Monoclinic Zr6Ga2CN from first principles

Zr6Ga2CN was built from Zr3GaN (Cmcm; itself a constructed crystal) by making a 1 + 1 superlattice of N and C (001) planes (on the ordered crystal's own axes).

Method
We optimised the atoms and lattice with plane-wave r2SCAN in VASP, keeping the symmetry. We then ran the hybrid HSE06 (VASP) on the result. For comparison we relaxed it with PBEsol (VASP) and the machine-learned potential SevenNet-0.

Computing times, on virtual CPUs of a shared Intel Xeon server
Method | k-points | One run
r2SCAN (VASP) | 10×10×4 | 3.2 min on 16 CPUs
PBEsol (VASP) | 10×10×4 | 2.7 min on 8 CPUs
mTASK (VASP) | 10×10×4 | 15 min on 12 CPUs
HSE06 (VASP) | 10×10×4 | 4.7 h on 16 CPUs
SevenNet-0 | n/a | under 1 s on 1 CPU
One run is the wall time to compute the 10-atom cell from scratch, at fixed geometry with those k-points, plus any analysis of its bands, orbitals and charges, which differs between methods. HSE06 (VASP) takes its exact exchange from every second k-point along each axis.

The formation energy's elemental references include diamond-cubic C. HSE06 tends to make a metal's bands too wide and its moments too large, so a GGA is often nearer to measurement. The density of states is a broadened average over interpolated bands, and can be 20% or more from the value at the Fermi level itself.

Structure
data_Zr6Ga2CN
_symmetry_space_group_name_H-M 'C2/m'
_symmetry_Int_Tables_number 12
_cell_length_a 11.465
_cell_length_b 3.41
_cell_length_c 8.946
_cell_angle_alpha 90
_cell_angle_beta 90.31
_cell_angle_gamma 90
loop_
_atom_site_label
_atom_site_fract_x
_atom_site_fract_y
_atom_site_fract_z
C1 0 0 0
N1 0 0 0.5
Ga1 0.2523 0 0.7475
Zr1 0.0505 0 0.2507
Zr2 0.3714 0 0.049
Zr3 0.3733 0 0.4547

Stability
At 0 K, SevenNet-0 finds no imaginary vibration in a supercell of 80 atoms.

Properties
Formation energy (eV/atom): r2SCAN gives −1.015, PBEsol gives −0.966, SevenNet-0 gives −0.855
Volume per atom (Å³): r2SCAN gives 17.49, PBEsol gives 17.03, SevenNet-0 gives 17.64
Bulk modulus (GPa): SevenNet-0 gives 118
Density of states within 0.4 eV of E_F (states/eV per atom): r2SCAN gives 0.58, HSE06 gives 0.45, PBEsol gives 0.64

It has no band gap in r2SCAN, and the states at the Fermi level are mainly Zr d. It has none in HSE06 either.